Relaxed structures from a DFT study of F on Ge's site in GeSi3 (P-4m2)

They can include metastable forms and reference structures, such as a clean host or a free molecule. Learned potentials proposed many of the starting structures, and made any amorphous part.

A periodic cell (GeSi3), relaxed in r2SCAN:
{"group": "Cm", "cell": {"a": 7.771, "b": 7.771, "c": 6.728, "beta": 125.28}, "sites": [["Ge", "2a", 0.0003, 0.5, 0.0005], ["Ge", "2a", 0.0003, 0, 0.0007], ["Si", "2a", 0.3774, 0.5, 0.2552], ["Si", "2a", 0.3775, 0, 0.2551], ["Si", "4b", 0.0002, 0.25, 0.5004], ["Si", "4b", 0.3719, 0.2501, 0.7439]]}

A periodic cell (1 F, 11 Ge and 36 Si atoms, charge +1), relaxed in r2SCAN:
48
Lattice="-3.8855 -7.7711 -5.4926 3.8855 -7.7711 5.4926 -7.7711 3.8855 5.4926" pbc="T T T"
Si -3.908 -6.059 -3.996
Si -1.966 -9.688 -2.691
Si -5.839 -5.844 -2.691
Si -1.954 -5.836 -2.698
Si -1.934 -11.665 -1.369
Si -1.928 -7.759 -1.35
Si -5.921 -3.883 -1.36
Si -5.881 -7.763 -1.34
Si -2.004 -3.879 -1.346
Ge 0.017 -11.845 0.024
Ge -3.876 -11.665 0.015
Ge 0.009 -7.772 0.041
Ge -3.895 -7.746 0.009
Ge -7.93 -3.89 0.024
Ge -0.04 -3.7 0.03
Ge -3.962 -3.879 0.051
Si -0.002 -9.788 1.418
Si -3.846 -9.7 1.376
Si -7.827 -5.826 1.431
Si -3.914 -5.832 1.439
Si -0.013 -5.764 1.415
Si -7.811 -1.938 1.414
Si -3.909 -1.949 1.456
Si -0.038 -1.711 1.499
Si -5.799 -9.678 2.675
Si -1.937 -9.737 2.764
Si -5.872 -5.831 2.768
Si -1.945 -5.808 2.76
Si -5.877 -1.935 2.77
Si -1.971 -1.918 2.805
Si -5.88 -11.661 3.912
Si 1.83 -7.785 3.915
Si -5.821 -7.797 4.082
Si -1.892 -7.775 4.07
Si -5.845 -3.887 4.098
Si -1.934 -3.886 4.113
Si -5.88 0.017 4.104
Ge -3.861 -7.797 5.475
Ge 0.07 -7.791 5.537
Ge -3.894 -3.888 5.485
Ge -3.947 0.02 5.518
Si -3.871 -5.852 6.853
Si 0.04 -5.83 6.897
Si -3.881 -1.94 6.865
Si -5.798 -5.911 8.208
Si -1.927 -5.882 8.177
Si -5.809 -1.881 8.207
F -3.662 -3.852 9.866

A periodic cell (1 F, 11 Ge and 36 Si atoms, charge -1), relaxed in r2SCAN:
48
Lattice="-3.8855 -7.7711 -5.4926 3.8855 -7.7711 5.4926 -7.7711 3.8855 5.4926" pbc="T T T"
Si -2.072 -9.723 -2.839
Si -5.893 -5.77 -2.665
Si -1.928 -5.793 -2.668
Si -1.918 -11.663 -1.432
Si -5.835 -7.793 -1.435
Si -1.952 -7.811 -1.421
Si -6.006 -3.85 -1.337
Si -1.94 -3.896 -1.324
Ge -8.123 -3.907 -0.053
Ge -3.898 -7.784 -0.007
Ge -3.965 -3.884 0.021
Ge 0.012 -3.921 0.087
F -0.043 -14.682 0.663
Si -0.127 -1.83 1.195
Si -7.868 -5.851 1.346
Si -3.865 -9.735 1.386
Si -3.883 -5.846 1.4
Si -7.859 -1.971 1.354
Si -3.89 -1.942 1.406
Si 0.071 -9.688 1.457
Si 0.096 -5.893 1.476
Si -0.019 -13.316 1.609
Si -5.863 -9.755 2.654
Si -1.92 -9.725 2.748
Si -5.878 -5.862 2.688
Si -1.901 -5.859 2.749
Si -5.887 -1.977 2.682
Si -1.928 -1.978 2.718
Si -6.304 -11.726 3.915
Si -5.812 -7.822 4.017
Si -5.847 -3.92 4.037
Si -5.911 -0.037 4.027
Si -1.773 -7.8 4.089
Si -1.92 -3.903 4.076
Si 2.669 -7.953 4.19
Ge -3.823 -7.841 5.395
Ge 0.335 -7.821 5.438
Ge -3.896 -3.933 5.441
Ge -3.939 -0.009 5.405
Ge -7.73 -7.701 5.485
Ge -7.761 -3.89 5.502
Ge 0.03 -3.917 5.487
Si -3.883 -5.925 6.781
Si -3.894 -1.943 6.792
Si 0.034 -5.875 6.858
Si -1.97 -5.898 8.134
Si -5.708 -5.88 8.264
Si -5.673 -2.053 8.335

A periodic cell (1 F, 11 Ge and 36 Si atoms, charge -1, atomic moments summing to 0.8 μB), relaxed in r2SCAN:
48
Lattice="-3.8855 -7.7711 -5.4926 3.8855 -7.7711 5.4926 -7.7711 3.8855 5.4926" pbc="T T T"
F -3.942 -7.162 -4.625
Si -5.89 -5.759 -2.681
Si -1.933 -11.703 -1.43
Si -5.828 -7.761 -1.426
Si -1.929 -7.785 -1.424
Si -5.921 -3.837 -1.351
Si -1.944 -3.842 -1.391
Ge -7.964 -3.889 -0.051
Ge -3.878 -7.777 -0.02
Ge -3.911 -3.881 0.002
Si 0.015 -9.764 1.376
Si -3.889 -9.722 1.381
Si 0.032 -5.857 1.376
Si -7.797 -5.834 1.352
Si -3.875 -5.839 1.385
Si 0.008 -2.052 1.433
Si -7.802 -1.957 1.359
Si -3.87 -1.925 1.363
Si -0.009 -13.455 1.601
Si -5.848 -9.782 2.704
Si -1.936 -9.718 2.725
Si -9.708 -5.858 2.74
Si -5.844 -5.858 2.704
Si -1.914 -5.832 2.723
Si -5.835 -1.962 2.69
Si -1.943 -1.943 2.73
Si -9.668 -1.896 2.805
Si -6.124 -11.714 4.048
Si -5.825 -7.826 4.026
Si -5.827 -3.91 4.041
Si -5.84 -0.008 4.013
Si -1.862 -7.781 4.064
Si 2.251 -7.821 4.071
Si -1.938 -3.89 4.072
Ge -3.862 -7.805 5.421
Ge 0.175 -7.783 5.406
Ge -3.907 -0.011 5.443
Ge -7.757 -7.826 5.467
Ge -7.756 -3.923 5.479
Ge -3.893 -3.911 5.466
Ge 0.014 -3.898 5.476
Ge -7.757 -0.018 5.462
Si -3.89 -5.887 6.825
Si 0.014 -5.858 6.848
Si -3.889 -1.943 6.837
Si -5.809 -5.828 8.197
Si -1.948 -5.834 8.169
Si -5.799 -2 8.224

A periodic cell (1 F, 11 Ge and 36 Si atoms, charge -3), relaxed in r2SCAN:
48
Lattice="-3.8855 -7.7711 -5.4926 3.8855 -7.7711 5.4926 -7.7711 3.8855 5.4926" pbc="T T T"
F -3.859 -7.103 -4.491
Si -2.035 -9.755 -2.845
Si -5.895 -5.749 -2.683
Si -1.97 -11.685 -1.485
Si -5.813 -7.786 -1.458
Si -1.943 -7.808 -1.477
Si -1.891 -3.83 -1.36
Si -5.906 -3.836 -1.335
Ge -7.941 -3.889 -0.07
Ge -3.867 -7.784 -0.033
Ge -3.877 -3.876 -0.004
Si -0.021 -1.872 1.177
Si -7.816 -5.84 1.347
Si 0.02 -9.792 1.378
Si -3.896 -9.724 1.379
Si 0.04 -5.904 1.369
Si -3.875 -5.843 1.38
Si -7.806 -1.956 1.357
Si -3.863 -1.925 1.368
Si 0.008 -13.371 1.627
Si -5.83 -9.808 2.722
Si -1.94 -9.717 2.728
Si -5.854 -5.86 2.7
Si -1.911 -5.843 2.724
Si -5.834 -1.959 2.691
Si -1.873 -1.959 2.658
Si 1.95 -5.938 2.773
Si -9.656 -1.86 2.823
Si -5.841 -7.83 4.024
Si -5.836 -3.912 4.042
Si -1.948 -3.869 4.046
Si -5.842 -0.018 4.031
Si -6.137 -11.713 4.106
Si -1.881 -7.781 4.084
Si 2.314 -7.863 4.187
Ge -7.795 -7.821 5.431
Ge -3.889 -7.793 5.435
Ge 0.158 -7.797 5.381
Ge -3.887 -0.036 5.443
Ge -7.783 -3.958 5.469
Ge -3.89 -3.924 5.471
Ge -0.001 -3.905 5.464
Ge -7.736 -0.05 5.529
Si -0.006 -5.876 6.841
Si -3.898 -5.883 6.864
Si -3.9 -1.964 6.869
Si -5.823 -5.808 8.241
Si -1.935 -5.82 8.204

A periodic cell (1 F, 11 Ge and 36 Si atoms, charge -2, atomic moments summing to 0.4 μB), relaxed in r2SCAN:
48
Lattice="-3.8855 -7.7711 -5.4926 3.8855 -7.7711 5.4926 -7.7711 3.8855 5.4926" pbc="T T T"
F -3.876 -6.927 -4.78
Si -2.045 -9.758 -2.816
Si -5.88 -5.775 -2.681
Si -1.907 -5.781 -2.666
Si -1.937 -11.681 -1.442
Si -5.821 -7.798 -1.444
Si -1.946 -7.818 -1.448
Si -5.954 -3.856 -1.339
Si -1.92 -3.868 -1.34
Ge -8.029 -3.897 -0.06
Ge -3.879 -7.787 -0.017
Ge -0.004 -7.807 -0.005
Ge -3.925 -3.885 0.008
Ge 0.016 -3.909 0.068
Si -0.058 -1.862 1.243
Si -3.884 -9.732 1.386
Si 0.033 -9.733 1.41
Si 0.053 -5.885 1.405
Si -7.846 -5.843 1.354
Si -3.883 -5.848 1.395
Si -7.824 -1.964 1.36
Si -3.867 -1.942 1.393
Si 0.005 -13.349 1.603
Si -5.852 -9.773 2.692
Si -1.933 -9.727 2.743
Si -5.868 -5.856 2.7
Si -1.91 -5.854 2.74
Si -5.852 -1.962 2.696
Si -1.897 -1.988 2.705
Si -6.2 -11.723 3.989
Si -5.825 -7.819 4.031
Si -5.842 -3.912 4.047
Si -5.875 -0.019 4.042
Si 2.446 -7.889 4.134
Si -1.822 -7.796 4.088
Si -1.949 -3.897 4.074
Ge -3.847 -7.816 5.415
Ge 0.246 -7.817 5.417
Ge -3.907 -0.018 5.429
Ge -7.761 -7.75 5.472
Ge -3.899 -3.935 5.472
Ge 0.01 -3.917 5.478
Si -3.892 -5.911 6.831
Si 0.023 -5.884 6.848
Si -3.898 -1.948 6.832
Si -5.779 -5.86 8.24
Si -1.946 -5.862 8.164
Si -5.764 -2.031 8.272

A periodic cell (1 F, 11 Ge and 36 Si atoms, atomic moments summing to 0.4 μB), relaxed in r2SCAN:
48
Lattice="-3.8855 -7.7711 -5.4926 3.8855 -7.7711 5.4926 -7.7711 3.8855 5.4926" pbc="T T T"
F -4.017 -7.106 -4.725
Si -1.931 -9.751 -2.725
Si -5.89 -5.751 -2.657
Si -1.914 -5.801 -2.672
Si -1.892 -11.697 -1.388
Si -5.827 -7.76 -1.422
Si -1.94 -7.795 -1.393
Si -1.972 -3.867 -1.36
Si -6.008 -3.832 -1.335
Ge -3.852 -11.674 -0.004
Ge -3.896 -7.784 0.007
Ge -8.115 -3.896 -0.033
Ge -3.965 -3.881 0.017
Ge 0.004 -3.906 0.004
Si -3.887 -9.739 1.402
Si 0.034 -9.73 1.412
Si 0.048 -5.867 1.407
Si -7.822 -5.843 1.352
Si -3.875 -5.839 1.397
Si -7.835 -1.96 1.359
Si -3.859 -1.933 1.38
Si 0.014 -2.049 1.462
Si -0.018 -13.432 1.605
Si -5.891 -9.752 2.676
Si -1.929 -9.719 2.739
Si -5.85 -5.857 2.69
Si -1.903 -5.836 2.731
Si -5.853 -1.966 2.67
Si -1.941 -1.95 2.75
Si -6.332 -11.717 3.971
Si -5.8 -7.817 4.019
Si 2.472 -7.82 3.993
Si -5.832 -3.912 4.026
Si -5.881 -0.024 4.007
Si -1.771 -7.783 4.063
Si -1.913 -3.9 4.08
Ge -3.807 -7.832 5.39
Ge 0.318 -7.787 5.436
Ge -3.893 -3.914 5.438
Ge -3.928 0.01 5.406
Ge -7.703 -7.79 5.499
Ge -7.747 -3.91 5.486
Si -3.888 -5.909 6.771
Si -3.89 -1.924 6.776
Si 0.035 -5.846 6.87
Si -1.99 -5.871 8.144
Si -5.756 -5.872 8.198
Si -5.739 -1.962 8.218

A periodic cell (1 F, 11 Ge and 36 Si atoms, charge +1), relaxed in r2SCAN:
48
Lattice="-3.8855 -7.7711 -5.4926 3.8855 -7.7711 5.4926 -7.7711 3.8855 5.4926" pbc="T T T"
Si -3.889 -6.083 -3.986
Si -1.953 -9.685 -2.673
Si -5.824 -5.844 -2.68
Si -1.942 -5.838 -2.682
Si -1.921 -11.67 -1.362
Si -5.911 -3.882 -1.353
Si -5.867 -7.76 -1.324
Si -1.917 -7.761 -1.329
Si -1.997 -3.871 -1.344
Ge -3.861 -11.668 0.029
Ge -3.888 -7.753 0.036
Ge -7.932 -3.89 0.037
Ge -0.035 -3.696 0.041
Ge 0.023 -7.77 0.051
Ge -3.951 -3.873 0.064
Si 0.004 -9.792 1.423
Si -3.847 -9.714 1.405
Si -7.818 -5.825 1.445
Si -0.006 -5.759 1.423
Si -7.798 -1.937 1.425
Si -3.898 -5.828 1.451
Si -3.881 -1.937 1.463
Si -0.017 -1.683 1.509
Si -5.824 -9.674 2.691
Si -1.924 -9.732 2.778
Si -5.857 -5.83 2.775
Si -1.93 -5.812 2.775
Si -5.857 -1.933 2.772
Si -1.95 -1.915 2.82
Si -5.902 -11.663 3.922
Si 2.006 -7.78 3.935
Si -5.805 -7.794 4.096
Si -1.831 -7.776 4.09
Si -5.833 -3.885 4.103
Si -1.916 -3.886 4.123
Si -5.879 0.017 4.111
Ge -7.74 -7.961 5.527
Ge -3.827 -7.805 5.471
Ge 0.159 -7.787 5.53
Ge -3.882 -3.887 5.489
Ge -3.939 0.031 5.518
Si -3.872 -5.862 6.845
Si 0.053 -5.833 6.911
Si -3.888 -1.93 6.858
Si -5.799 -5.905 8.205
Si -1.937 -5.885 8.18
Si -5.808 -1.88 8.208
F -3.834 -3.892 9.828

A periodic cell (1 F, 11 Ge and 36 Si atoms, atomic moments summing to 0.4 μB), relaxed in r2SCAN:
48
Lattice="-3.8855 -7.7711 -5.4926 3.8855 -7.7711 5.4926 -7.7711 3.8855 5.4926" pbc="T T T"
Si -3.83 -6.221 -3.985
Si -1.907 -9.707 -2.659
Si -5.779 -5.89 -2.682
Si -1.923 -11.716 -1.371
Si -5.773 -3.917 -1.356
Si -1.926 -3.871 -1.365
Si -5.835 -7.783 -1.293
Si -1.887 -7.786 -1.319
Ge 0.017 -11.939 0.034
Ge -3.847 -11.686 0.046
Ge 0.011 -3.653 0.038
Ge -7.771 -7.779 0.094
Ge -3.852 -7.784 0.06
Ge 0.041 -7.792 0.059
Ge -7.711 -3.915 0.063
Ge -3.849 -3.893 0.067
Si -0.02 -9.859 1.379
Si -3.856 -9.742 1.439
Si -0.021 -5.741 1.389
Si -7.747 -5.84 1.482
Si -3.871 -5.847 1.462
Si -7.722 -1.964 1.456
Si -3.842 -1.949 1.468
Si 0.05 -1.602 1.512
Si 1.901 -5.799 2.698
Si -1.915 -9.756 2.785
Si -5.793 -9.741 2.785
Si -5.81 -5.856 2.821
Si -1.92 -5.83 2.787
Si -9.663 -1.984 2.816
Si -5.796 -1.943 2.816
Si -1.896 -1.915 2.82
Si 1.806 -7.808 3.907
Si -5.698 -11.679 4.091
Si -5.799 -7.823 4.142
Si -1.892 -7.797 4.111
Si -5.795 -3.901 4.139
Si -1.896 -3.896 4.13
Si -5.808 0.014 4.149
Ge -3.837 -7.807 5.528
Ge 0.053 -7.802 5.53
Ge -3.846 -3.899 5.53
Si -3.847 -5.856 6.916
Si 0.056 -5.856 6.933
Si -3.866 -1.97 6.944
Si -5.863 -5.915 8.168
Si -1.895 -5.846 8.268
F -4.47 -3.971 10.123

A periodic cell (1 F, 11 Ge and 36 Si atoms, charge -1, atomic moments summing to 0.8 μB), relaxed in r2SCAN:
48
Lattice="-3.8855 -7.7711 -5.4926 3.8855 -7.7711 5.4926 -7.7711 3.8855 5.4926" pbc="T T T"
F -3.936 -7.218 -4.515
Si -1.956 -9.735 -2.737
Si -5.91 -5.751 -2.671
Si -1.913 -5.765 -2.669
Si -1.949 -11.696 -1.418
Si -5.845 -7.751 -1.414
Si -1.943 -7.774 -1.411
Si -1.961 -3.83 -1.37
Si -5.945 -3.831 -1.337
Ge -3.893 -7.77 -0.009
Ge -0.001 -7.811 0.002
Ge -7.99 -3.876 -0.038
Ge -3.933 -3.872 0.017
Si -0.001 -9.771 1.392
Si -3.903 -9.717 1.39
Si 0.014 -5.856 1.389
Si -7.821 -5.825 1.361
Si -3.895 -5.832 1.398
Si -7.822 -1.945 1.375
Si -3.891 -1.916 1.378
Si -0.013 -2.049 1.453
Si -0.025 -13.463 1.617
Si -5.862 -9.768 2.709
Si -1.953 -9.713 2.74
Si -5.866 -5.848 2.713
Si -1.933 -5.828 2.736
Si -5.856 -1.951 2.706
Si -1.964 -1.937 2.747
Si -5.84 -7.815 4.035
Si -5.86 0.004 4.027
Si -6.156 -11.693 4.057
Si -1.879 -7.774 4.078
Si 2.247 -7.803 4.086
Si -5.846 -3.902 4.053
Si -1.955 -3.884 4.082
Ge -3.879 -7.797 5.433
Ge 0.16 -7.774 5.419
Ge -7.77 -7.84 5.475
Ge -3.91 -3.905 5.476
Ge -0.003 -3.894 5.487
Ge -7.775 -0.015 5.482
Ge -3.924 -0.002 5.453
Si -3.909 -5.879 6.838
Si -3.906 -1.935 6.845
Si -0.007 -5.851 6.864
Si -5.823 -5.817 8.217
Si -1.972 -5.821 8.184
Si -5.815 -1.99 8.232

A periodic cell (1 F, 11 Ge and 36 Si atoms, charge -1, atomic moments summing to 0.8 μB), relaxed in r2SCAN:
48
Lattice="-3.8855 -7.7711 -5.4926 3.8855 -7.7711 5.4926 -7.7711 3.8855 5.4926" pbc="T T T"
F -3.796 -7.076 -4.77
Si -5.878 -5.805 -2.702
Si -1.898 -5.788 -2.675
Si -1.931 -11.709 -1.417
Si -5.83 -7.787 -1.415
Si -1.931 -7.79 -1.415
Si -5.9 -3.873 -1.364
Si -1.936 -3.852 -1.38
Ge -3.878 -7.799 -0.011
Ge -7.932 -3.906 -0.045
Ge -3.905 -3.899 0.008
Si -3.888 -9.742 1.389
Si 0.015 -9.745 1.386
Si -3.877 -5.857 1.39
Si 0.034 -5.854 1.39
Si -7.796 -5.848 1.362
Si -7.8 -1.97 1.372
Si -0.003 -2.046 1.44
Si -3.876 -1.944 1.372
Si 0.01 -13.448 1.583
Si -5.847 -9.789 2.715
Si -1.936 -9.734 2.735
Si -5.843 -5.869 2.714
Si -1.918 -5.849 2.73
Si -5.835 -1.979 2.704
Si -1.953 -1.969 2.746
Si -9.71 -5.863 2.75
Si -6.065 -11.74 4.034
Si -5.83 -7.832 4.042
Si -5.835 -0.024 4.026
Si -1.88 -7.798 4.071
Si 2.236 -7.846 4.089
Si -5.83 -3.922 4.054
Si -1.947 -3.915 4.084
Ge -3.87 -7.819 5.436
Ge 0.157 -7.811 5.407
Ge -7.758 -7.795 5.485
Ge -7.758 -3.913 5.49
Ge -3.898 -3.93 5.48
Ge 0.009 -3.92 5.482
Ge -7.751 -0.018 5.476
Ge -3.905 -0.029 5.459
Si -3.891 -5.903 6.84
Si 0.018 -5.888 6.839
Si -3.888 -1.962 6.851
Si -1.936 -5.862 8.167
Si -5.811 -5.839 8.209
Si -5.798 -2.013 8.244

A periodic cell (1 F, 11 Ge and 36 Si atoms, charge -2, atomic moments summing to 0.3 μB), relaxed in r2SCAN:
48
Lattice="-3.8855 -7.7711 -5.4926 3.8855 -7.7711 5.4926 -7.7711 3.8855 5.4926" pbc="T T T"
Si -3.685 -6.55 -4.196
Si -5.658 -5.977 -2.787
Si -1.889 -9.733 -2.644
Si -1.878 -11.738 -1.372
Si -5.734 -3.985 -1.434
Si -1.913 -3.915 -1.42
Si -5.827 -7.791 -1.299
Si -1.873 -7.8 -1.321
Ge -3.826 -11.683 0.039
Ge -7.683 -3.899 -0.019
Ge -3.835 -3.892 0.03
Ge 0.008 -3.583 0.033
Ge 0.046 -11.971 0.071
Ge -7.752 -7.765 0.116
Ge -3.843 -7.791 0.065
Ge 0.042 -7.733 0.071
Si -0.024 -9.837 1.318
Si -3.856 -5.832 1.447
Si -0.008 -5.671 1.361
Si -7.678 -1.971 1.432
Si -3.867 -9.742 1.453
Si -7.732 -5.797 1.47
Si -3.828 -1.94 1.456
Si 0.063 -1.474 1.58
Si 1.893 -5.812 2.698
Si -5.768 -9.766 2.849
Si -1.896 -9.775 2.765
Si -5.792 -5.83 2.813
Si -1.903 -5.844 2.776
Si -9.651 -2.046 2.756
Si -5.772 -1.907 2.82
Si -1.883 -1.936 2.835
Si 1.636 -7.848 3.855
Si -5.809 -7.793 4.132
Si -1.933 -7.817 4.099
Si -5.789 -3.872 4.143
Si -1.898 -3.918 4.131
Si -5.787 0.068 4.156
Si -5.933 -11.56 4.381
F 3.052 -7.942 4.719
Ge -3.857 -7.777 5.541
Ge -0.034 -7.768 5.549
Ge -3.84 -3.89 5.554
Si -3.819 -5.835 6.967
Si 0.054 -5.831 6.98
Si -3.841 -1.962 6.979
Si -5.889 -5.953 8.133
Si -1.882 -5.709 8.384

A periodic cell (1 F, 23 Ge and 72 Si atoms, charge +1), relaxed in r2SCAN:
96
Lattice="7.7711 0 -10.9852 3.8855 11.6566 -5.4926 7.7711 3.8855 10.9852" pbc="T T T"
Si 9.707 9.745 -13.711
Si 9.731 7.758 -12.416
Si 9.682 11.656 -12.347
Si 13.626 11.662 -12.341
Ge 7.768 3.668 -10.958
Ge 11.65 7.769 -10.989
Ge 11.655 11.656 -10.977
Si 7.765 5.724 -9.601
Si 11.651 5.819 -9.594
Si 7.816 9.655 -9.635
Si 11.661 9.71 -9.585
Si 15.54 13.612 -9.58
Si 7.731 1.605 -9.54
Si 9.705 5.804 -8.259
Si 5.816 1.911 -8.216
Si 9.692 1.894 -8.243
Si 9.72 9.697 -8.245
Si 13.6 9.716 -8.243
Si 13.605 13.595 -8.234
Si 5.893 11.651 -7.107
Si 5.845 3.889 -6.912
Si 9.691 3.865 -6.92
Si 9.699 7.749 -6.907
Si 5.821 7.783 -6.899
Si 13.593 7.773 -6.908
Si 9.671 11.645 -6.903
Si 13.588 11.652 -6.895
Ge 7.773 3.881 -5.494
Ge 11.645 3.869 -5.519
Ge 7.763 7.771 -5.498
Ge 11.65 7.771 -5.507
Ge 3.889 7.978 -5.463
Ge 7.696 11.649 -5.513
Ge 11.632 11.654 -5.503
Ge 15.53 11.662 -5.489
Si 7.772 1.943 -4.085
Si 3.923 1.988 -4.126
Si 7.763 5.829 -4.098
Si 11.629 5.811 -4.119
Si 3.897 5.92 -4.106
Si 7.745 9.714 -4.098
Si 11.642 9.708 -4.098
Si 15.539 9.714 -4.092
Si 11.635 13.596 -4.097
Si 15.536 13.586 -4.068
Si 3.86 10.024 -4.037
Si 9.709 5.837 -2.75
Si 13.613 5.868 -2.79
Si 9.696 9.715 -2.76
Si 13.594 9.701 -2.755
Si 13.581 13.596 -2.751
Si 5.833 1.943 -2.742
Si 5.827 5.851 -2.746
Si 5.817 9.76 -2.734
Si 13.364 3.895 -1.573
Si 1.931 3.869 -1.404
Si 5.822 3.893 -1.413
Si 9.704 3.89 -1.423
Si 5.815 7.792 -1.405
Si 9.706 7.78 -1.407
Si 13.606 7.761 -1.392
Si 13.601 11.643 -1.42
Si 9.709 11.654 -1.415
Ge 3.878 3.876 -0.007
Ge 7.766 3.892 0.003
Ge 7.768 7.784 -0.003
Ge 11.652 7.773 -0.007
Ge 11.655 11.645 -0.023
Ge 15.559 11.577 -0.043
Ge 7.8 11.652 0.028
Ge 11.641 3.888 0.05
Si 3.857 1.928 1.391
Si 7.762 5.836 1.4
Si 11.652 5.849 1.418
Si 7.785 9.714 1.421
Si 11.658 9.716 1.396
Si 11.68 13.592 1.367
Si 5.804 1.937 2.734
Si 5.819 5.83 2.737
Si 9.706 5.838 2.746
Si 13.597 9.709 2.737
Si 13.657 13.541 2.659
Si 9.75 13.568 2.73
Si 9.73 9.727 2.757
Si 5.818 3.882 4.071
Si 9.711 3.887 4.077
Si 9.715 7.783 4.086
Si 9.719 11.669 4.117
Ge 7.764 3.88 5.467
Ge 11.637 3.884 5.508
Ge 7.764 7.785 5.475
Ge 11.671 7.834 5.464
Si 7.785 5.83 6.852
Si 9.752 5.882 8.159
Si 9.721 9.708 8.222
F 8.247 3.834 9.992

A periodic cell (24 Ge and 72 Si atoms), relaxed in r2SCAN:
96
Lattice="7.7711 0 -10.9852 3.8855 11.6566 -5.4926 7.7711 3.8855 10.9852" pbc="T T T"
Si 9.715 9.715 -13.731
Si 9.714 7.772 -12.389
Si 9.713 11.657 -12.388
Si 13.598 11.657 -12.388
Ge 7.771 3.884 -10.985
Ge 7.772 7.771 -10.985
Ge 11.656 7.771 -10.985
Ge 11.656 11.656 -10.983
Si 7.772 1.941 -9.581
Si 7.771 5.827 -9.582
Si 11.657 5.827 -9.582
Si 7.772 9.713 -9.582
Si 11.657 9.713 -9.581
Si 15.543 13.599 -9.582
Si 5.829 1.943 -8.239
Si 9.714 1.944 -8.238
Si 5.828 5.829 -8.239
Si 9.714 5.829 -8.239
Si 5.83 9.715 -8.239
Si 9.714 9.714 -8.238
Si 13.6 9.714 -8.239
Si 5.827 3.886 -6.897
Si 9.712 3.886 -6.896
Si 5.828 7.772 -6.897
Si 9.713 7.771 -6.896
Si 13.599 7.771 -6.896
Si 5.828 11.657 -6.895
Si 9.712 11.657 -6.896
Si 13.599 11.657 -6.896
Ge 3.885 0 -5.492
Ge 3.885 3.884 -5.492
Ge 7.769 3.885 -5.493
Ge 11.656 3.885 -5.493
Ge 3.886 7.771 -5.492
Ge 7.771 7.771 -5.492
Ge 11.656 7.771 -5.493
Ge 7.77 11.656 -5.491
Ge 11.655 11.657 -5.493
Ge 15.542 11.657 -5.493
Si 3.886 1.941 -4.089
Si 7.771 1.942 -4.089
Si 3.886 5.827 -4.09
Si 7.771 5.827 -4.09
Si 11.658 5.827 -4.09
Si 3.886 9.713 -4.09
Si 7.771 9.713 -4.089
Si 11.657 9.713 -4.09
Si 15.542 9.713 -4.09
Si 11.657 13.599 -4.09
Si 15.543 13.598 -4.089
Si 1.943 1.943 -2.746
Si 5.829 1.944 -2.745
Si 9.714 1.944 -2.746
Si 1.943 5.829 -2.746
Si 5.828 5.829 -2.746
Si 9.714 5.829 -2.747
Si 13.6 5.829 -2.747
Si 5.828 9.714 -2.746
Si 9.715 9.714 -2.746
Si 13.6 9.715 -2.746
Si 13.6 13.601 -2.747
Si 1.941 3.886 -1.405
Si 5.827 3.886 -1.403
Si 9.713 3.886 -1.404
Si 13.599 3.886 -1.404
Si 5.828 7.771 -1.403
Si 9.714 7.771 -1.404
Si 13.6 7.771 -1.404
Si 9.713 11.657 -1.404
Si 13.6 11.658 -1.404
Ge -0.001 0 0
Ge 3.883 3.885 0
Ge 7.77 3.885 0
Ge 11.656 3.885 0
Ge 7.771 7.77 0
Ge 11.657 7.771 0
Ge 7.77 11.657 0
Ge 11.657 11.657 0
Si 3.886 1.943 1.404
Si 7.772 5.827 1.403
Si 11.658 5.827 1.402
Si 7.772 9.713 1.403
Si 11.657 9.713 1.403
Si 11.658 13.598 1.403
Si 5.829 1.944 2.746
Si 5.829 5.829 2.746
Si 9.715 5.829 2.746
Si 9.714 9.714 2.746
Si 9.715 13.601 2.746
Si 5.828 3.886 4.089
Si 9.713 3.886 4.089
Si 9.714 7.771 4.089
Si 9.715 11.658 4.089
Ge 7.771 3.885 5.492
Ge 7.771 7.771 5.492
Si 7.772 5.827 6.895
